Relaxed point defects in Ti8N5 (C2/m)

Each is one defect in a periodic cell, named by the atoms that it adds and removes. Nearby atoms may have rearranged, and its site needn't be the most stable one. Unless it was free, the lattice is the bulk crystal's, which may come from another functional.

One N vacancy (N34Ti56), relaxed in r2SCAN:
90
Lattice="2.1045 0 -10.0697 12.0795 0 -10.357 -0.7784 -10.5584 -19.9959" pbc="T T T"
Ti 11.042 -9.052 -34.851
Ti 13.02 -7.538 -33.464
N 11.731 -9.054 -32.902
N 9.077 -9.052 -31.542
Ti 9.818 -9.051 -29.625
N 8.532 -7.541 -29.017
N 3.556 -9.054 -28.872
Ti 12.21 -7.538 -28.475
Ti 7.229 -9.044 -28.301
N 10.882 -9.049 -27.817
N 10.876 -6.033 -27.809
N 5.888 -7.542 -27.662
Ti 9.581 -7.54 -27.242
Ti 4.589 -9.053 -27.087
Ti 11.567 -6.03 -25.853
Ti 6.579 -7.535 -25.705
Ti 1.592 -9.049 -25.578
N 10.252 -7.541 -25.317
N 10.242 -4.526 -25.315
N 5.26 -9.052 -25.161
Ti 8.932 -6.031 -24.786
Ti 3.949 -7.56 -24.623
Ti 10.918 -4.521 -23.388
Ti 5.987 -8.999 -23.266
Ti 5.93 -6.038 -23.245
N 9.616 -6.036 -22.829
N 4.623 -7.533 -22.676
Ti 8.283 -7.543 -22.161
Ti 8.282 -4.528 -22.168
Ti 3.281 -9.006 -22.011
Ti 3.295 -6.031 -22.024
N 11.956 -4.524 -21.613
N 6.969 -6.034 -21.469
N 1.984 -7.534 -21.33
Ti 10.67 -6.036 -21.014
Ti 10.666 -2.998 -21.018
Ti 5.678 -7.56 -20.875
Ti 5.683 -4.523 -20.87
Ti 0.708 -9.059 -20.73
Ti 12.701 -1.507 -19.699
Ti 7.71 -6.037 -19.552
Ti 7.715 -3.018 -19.547
Ti 2.727 -7.54 -19.403
Ti 2.722 -4.522 -19.408
N 11.415 -3.017 -19.091
N 6.43 -4.527 -18.948
N 1.442 -6.032 -18.805
Ti 10.106 -4.527 -18.394
Ti 10.112 -1.515 -18.375
Ti 5.118 -6.031 -18.25
Ti 5.118 -3.021 -18.262
N 8.771 -3.016 -17.736
N 3.784 -4.525 -17.596
Ti 12.468 0 -17.322
Ti 7.471 -4.523 -17.171
Ti 7.472 -1.505 -17.16
Ti 2.484 -6.035 -17.027
Ti 9.462 -3.024 -15.779
Ti 9.438 0 -15.761
Ti 4.475 -4.528 -15.639
N 8.143 -1.507 -15.235
N 3.15 -6.032 -15.102
N 3.16 -3.017 -15.104
Ti 11.821 -1.506 -14.855
Ti 6.832 -2.998 -14.697
Ti 1.84 -4.527 -14.573
Ti 8.87 -1.559 -13.34
Ti 3.823 -3.02 -13.181
N 7.506 -3.025 -12.75
N 2.524 -4.523 -12.616
N 2.534 -1.504 -12.619
Ti 11.164 0 -12.236
Ti 6.163 -1.552 -12.084
Ti 1.191 -3.015 -11.947
N 9.856 -1.506 -11.546
N 4.867 -3.024 -11.404
N 4.909 0 -11.418
Ti 8.577 0 -10.93
Ti 3.591 -1.5 -10.804
Ti 5.632 0 -9.493
N 9.311 0 -9.024
N 4.335 -1.504 -8.877
Ti 3.019 0 -8.195
N 6.667 0 -7.663
N 1.686 -1.51 -7.534
Ti 0.385 -3.019 -6.959
Ti 2.37 -1.509 -5.583
N 1.052 0 -5.037
Ti 4.688 0 -4.639
Ti 1.747 0 -3.111
